Relaxed crystal structures

Au4Al (P-421c), relaxed in r2SCAN:
{"group": "P-42_1c", "cell": {"a": 5.613, "c": 5.545}, "sites": [["Al", "2a", 0, 0, 0], ["Au", "8e", 0.3811, 0.2247, 0.1462]]}

Au4Al (P4/mcc), relaxed in r2SCAN:
{"group": "P4/mcc", "cell": {"a": 5.721, "c": 5.373}, "sites": [["Al", "2a", 0, 0, 0.25], ["Au", "8m", 0.1948, 0.3456, 0]]}

Au4Al (P4/mnc), relaxed in r2SCAN:
{"group": "P4/mnc", "cell": {"a": 5.565, "c": 12.028}, "sites": [["Al", "4e", 0, 0, 0.1187], ["Au", "8h", 0.1935, 0.3369, 0], ["Au", "8g", 0.1775, 0.6775, 0.25]]}

Au4Al (F-43m), relaxed in r2SCAN:
{"group": "F-43m", "cell": {"a": 11.121}, "sites": [["Al", "16e", 0.0858, 0.0858, 0.0858], ["Au", "16e", 0.8462, 0.8462, 0.8462], ["Au", "24f", 0.3143, 0, 0], ["Au", "24g", 0.0629, 0.25, 0.25]]}

Au4Al (I4/m), relaxed in r2SCAN:
{"group": "I4/m", "cell": {"a": 7.5, "c": 3.02}, "sites": [["Al", "2b", 0, 0, 0.5], ["Au", "8h", 0.2772, 0.0775, 0]]}

Au4Al (P4/m), relaxed in r2SCAN:
{"group": "P4/m", "cell": {"a": 5.655, "c": 2.834}, "sites": [["Al", "1b", 0, 0, 0.5], ["Au", "4j", 0.1933, 0.3394, 0]]}

Au4Al (P4/mcc), no spin, relaxed in r2SCAN:
{"group": "P4/mcc", "cell": {"a": 5.696, "c": 11.019}, "sites": [["Al", "2a", 0, 0, 0.25], ["Al", "2b", 0, 0, 0], ["Au", "16n", 0.1939, 0.3432, 0.1287]]}

Au4Al (Im-3m), relaxed in r2SCAN:
{"group": "Im-3m", "cell": {"a": 5.819}, "sites": [["Al", "2a", 0, 0, 0], ["Au", "8c", 0.25, 0.25, 0.25]]}
